Relaxed structures: P-31m Li2ZrF6(10-11) on Pbcn BiVO4(001)

2 cells of Li2ZrF6(10-11) on 1 of BiVO4(001), with [1-210] along [100]; the film is strained by +2.2% and −4.9% in the plane and +0.6% along its normal. The learned potential PET-MAD placed the film on the substrate, for up to three pairs of terminations. DFT then relaxed up to 6 Å on each side of the interface, with the rest of the substrate held and the rest of the film rigid, and the same atoms of each slab alone.

The interface (14 Bi, 72 F, 24 Li, 56 O, 14 V and 12 Zr atoms), relaxed in r2SCAN+rVV10:
192
Lattice="5.0138 0 0 0 11.925 0 0 0 51.2" pbc="T T F"
O 0.518 3.656 6.699
O 1.986 9.62 6.7
O 4.021 5.944 7.019
O 3.493 11.914 7.023
V 4.989 4.732 7.785
V 2.53 10.696 7.785
Bi 4.909 1.335 7.994
Bi 2.612 7.294 7.993
O 1.387 5.548 8.599
O 1.118 11.508 8.604
O 4.153 3.76 8.952
O 3.367 9.725 8.953
O 1.723 2.328 9.484
O 0.782 8.289 9.483
O 3.84 0.531 9.724
O 3.684 6.488 9.72
Bi 2.537 4.543 10.466
Bi 4.986 10.506 10.463
V 2.498 1.334 10.592
V 0.007 7.296 10.59
O 1.264 0.426 11.415
O 1.243 6.39 11.414
O 3.213 2.396 11.672
O 4.304 8.357 11.67
O 0.726 3.663 12.079
O 1.78 9.624 12.079
O 3.735 5.558 12.291
O 3.786 11.52 12.291
Bi 0 1.413 13.168
V 0 4.702 13.168
Bi 2.507 7.375 13.168
V 2.507 10.665 13.168
O 1.279 5.558 14.044
O 1.228 11.52 14.044
O 4.276 3.655 14.268
O 3.244 9.617 14.268
O 1.769 2.308 14.695
O 0.737 8.27 14.695
O 3.786 0.405 14.92
O 3.735 6.367 14.92
V 2.507 1.26 15.796
Bi 2.507 4.55 15.796
V 0 7.223 15.796
Bi 0 10.512 15.796
O 1.228 0.405 16.672
O 1.279 6.367 16.672
O 3.244 2.308 16.896
O 4.276 8.27 16.896
O 0.737 3.655 17.324
O 1.769 9.617 17.324
O 3.735 5.558 17.548
O 3.786 11.52 17.548
Bi 0 1.413 18.424
V 0 4.702 18.424
Bi 2.507 7.375 18.424
V 2.507 10.665 18.424
O 1.261 5.579 19.289
O 1.273 11.562 19.333
O 4.297 3.669 19.532
O 3.239 9.633 19.515
O 1.807 2.345 19.99
O 0.752 8.282 19.973
O 3.828 0.447 20.236
O 3.688 6.393 20.186
V 4.974 7.248 21.023
V 2.572 1.323 21.073
Bi 2.454 4.579 21.073
Bi 0.086 10.566 21.172
O 1.154 6.302 21.898
O 1.293 0.509 22.006
O 4.245 8.284 22.139
O 3.343 2.369 22.158
O 0.816 3.708 22.717
O 1.667 9.765 22.687
O 3.586 5.56 22.876
O 3.935 11.528 22.952
Bi 0.139 1.65 23.62
Bi 2.428 7.457 23.595
V 4.963 4.837 23.732
V 2.658 10.646 23.789
O 0.875 6.019 24.602
O 3.368 9.403 24.637
O 4.363 3.812 24.868
O 1.795 11.653 24.886
F 1.826 2.172 25.118
F 3.567 6.687 25.366
F 1.361 8.125 25.915
F 4.296 1.426 25.993
Li 0.233 3.138 26.591
Li 2.746 9.206 26.582
Zr 2.471 0.763 26.705
Zr 0.15 6.659 26.709
F 3.485 10.921 26.788
F 1.049 4.856 26.857
F 4.242 8.406 27.268
F 1.762 2.485 27.498
Li 0.025 10.096 27.626
F 0.905 11.81 27.609
Li 2.602 4.16 27.713
F 3.586 5.815 27.706
F 4.278 3.367 28.229
F 1.763 9.422 28.24
F 0.988 6.851 28.548
F 3.346 0.814 28.587
F 4.245 10.307 29.331
F 1.743 4.388 29.381
Li 5.006 0.124 29.456
Li 2.578 6.102 29.496
F 3.417 7.731 29.841
F 0.867 1.738 29.868
Zr 0.055 3.542 30.102
Zr 2.552 9.52 30.103
F 4.216 5.337 30.293
F 1.675 11.297 30.292
Li 2.562 1.028 30.513
Li 0.062 6.994 30.563
F 3.395 2.718 30.871
F 0.897 8.666 30.878
F 4.214 0.235 31.381
F 1.707 6.198 31.381
F 0.862 3.632 31.939
F 3.369 9.595 31.939
F 1.691 1.141 32.416
F 4.197 7.103 32.416
Li 2.527 2.837 32.707
Li 0.021 8.799 32.707
F 3.407 4.502 32.987
F 0.9 10.465 32.987
Zr 0.032 0.321 33.231
Zr 2.539 6.283 33.231
F 4.176 2.101 33.477
F 1.669 8.063 33.477
Li 0.044 3.765 33.757
Li 2.551 9.728 33.757
F 0.877 5.466 34.045
F 3.384 11.428 34.045
F 1.707 2.973 34.523
F 4.214 8.935 34.523
F 0.862 0.407 35.081
F 3.369 6.37 35.081
F 4.197 3.878 35.558
F 1.691 9.841 35.558
Li 0.021 5.575 35.849
Li 2.527 11.537 35.849
F 3.407 1.278 36.129
F 0.9 7.24 36.129
Zr 2.539 3.058 36.373
Zr 0.032 9.021 36.373
F 1.669 4.838 36.618
F 4.176 10.801 36.618
Li 0.044 0.541 36.899
Li 2.551 6.503 36.899
F 0.877 2.241 37.186
F 3.384 8.204 37.186
F 4.214 5.711 37.664
F 1.707 11.673 37.664
F 3.369 3.145 38.223
F 0.862 9.108 38.223
F 4.197 0.664 38.722
F 1.69 6.627 38.722
Li 0.008 2.35 39.071
Li 2.515 8.313 39.071
F 0.909 4.002 39.287
F 3.416 9.965 39.287
Zr 0.035 5.781 39.493
Zr 2.542 11.744 39.493
F 1.675 1.595 39.794
F 4.182 7.557 39.794
Li 2.551 3.235 40.11
Li 0.044 9.198 40.11
F 3.378 4.978 40.31
F 0.871 10.94 40.31
F 4.197 2.544 40.907
F 1.69 8.506 40.907
F 0.821 5.862 41.37
F 3.328 11.824 41.37
F 1.642 3.425 41.918
F 4.149 9.388 41.918
Li 2.552 5.094 41.999
Li 0.045 11.056 41.999
F 0.784 0.802 42.486
F 3.291 6.764 42.486
Zr 4.98 2.63 42.838
Zr 2.473 8.593 42.838
Li 2.413 0.203 43.012
F 4.09 4.444 43.037
Li 4.92 6.165 43.012
F 1.583 10.407 43.037
F 3.48 1.545 43.59
F 0.974 7.508 43.59
F 0.904 2.937 44.483
F 3.41 8.899 44.483

The strained slab of P-31m Li2ZrF6(10-11) alone (72 F, 24 Li and 12 Zr atoms), relaxed in r2SCAN+rVV10:
108
Lattice="5.0138 0 0 0 11.925 0 0 0 33.6" pbc="T T F"
F 1.678 0.497 7.114
F 4.186 6.46 7.112
F 4.108 1.799 8.038
F 1.603 7.761 8.038
Li 0.152 3.159 8.584
F 0.966 4.882 8.575
Li 2.659 9.121 8.584
F 3.473 10.845 8.576
Zr 2.592 0.736 8.776
Zr 0.086 6.698 8.775
F 1.772 2.56 9.14
F 4.28 8.522 9.139
Li 2.519 4.227 9.603
Li 0.012 10.19 9.603
F 3.42 5.901 9.683
F 0.913 11.863 9.683
F 4.248 3.469 10.23
F 1.742 9.431 10.229
F 3.371 0.826 10.71
F 0.864 6.789 10.709
F 1.691 4.354 11.292
F 4.198 10.316 11.292
Li 0.012 0.13 11.493
Li 2.521 6.093 11.49
F 0.879 1.774 11.813
F 3.387 7.736 11.812
Zr 0.021 3.554 12.109
Zr 2.527 9.516 12.109
F 4.158 5.33 12.319
F 1.651 11.293 12.32
Li 2.552 1.024 12.526
Li 0.047 6.986 12.525
F 3.377 2.71 12.88
F 0.87 8.673 12.88
F 4.204 0.228 13.381
F 1.697 6.19 13.381
F 0.852 3.625 13.94
F 3.359 9.587 13.94
F 1.68 1.133 14.417
F 4.187 7.096 14.417
Li 2.517 2.829 14.707
Li 0.01 8.792 14.707
F 3.396 4.495 14.987
F 0.889 10.457 14.987
Zr 0.021 0.313 15.232
Zr 2.528 6.275 15.232
F 4.165 2.093 15.477
F 1.658 8.056 15.477
Li 0.034 3.758 15.757
Li 2.541 9.72 15.757
F 0.866 5.458 16.045
F 3.373 11.421 16.045
F 1.697 2.965 16.523
F 4.204 8.928 16.523
F 0.852 0.4 17.081
F 3.359 6.362 17.081
F 4.187 3.871 17.559
F 1.68 9.833 17.559
Li 0.01 5.567 17.849
Li 2.517 11.53 17.849
F 3.396 1.27 18.129
F 0.889 7.232 18.129
Zr 2.528 3.051 18.374
Zr 0.021 9.013 18.374
F 1.658 4.831 18.619
F 4.165 10.793 18.619
Li 0.034 0.533 18.899
Li 2.541 6.495 18.899
F 0.866 2.233 19.187
F 3.373 8.196 19.187
F 4.204 5.703 19.665
F 1.697 11.665 19.665
F 3.359 3.138 20.223
F 0.852 9.1 20.223
F 4.186 0.657 20.722
F 1.679 6.619 20.722
Li 5.011 2.343 21.071
Li 2.504 8.305 21.071
F 0.898 3.995 21.288
F 3.405 9.957 21.288
Zr 0.024 5.774 21.493
Zr 2.531 11.736 21.493
F 1.665 1.587 21.794
F 4.172 7.55 21.794
Li 2.54 3.228 22.11
Li 0.033 9.19 22.11
F 3.367 4.97 22.31
F 0.86 10.932 22.31
F 4.187 2.536 22.907
F 1.68 8.499 22.907
F 0.81 5.854 23.371
F 3.317 11.816 23.371
F 1.632 3.417 23.918
F 4.138 9.38 23.918
Li 2.541 5.086 23.999
Li 0.034 11.049 23.999
F 0.774 0.794 24.486
F 3.28 6.757 24.486
Zr 4.969 2.623 24.838
Zr 2.462 8.585 24.838
Li 2.402 0.195 25.012
F 4.079 4.437 25.037
Li 4.909 6.158 25.012
F 1.572 10.399 25.037
F 3.47 1.537 25.591
F 0.963 7.5 25.591
F 0.893 2.929 26.484
F 3.4 8.892 26.484
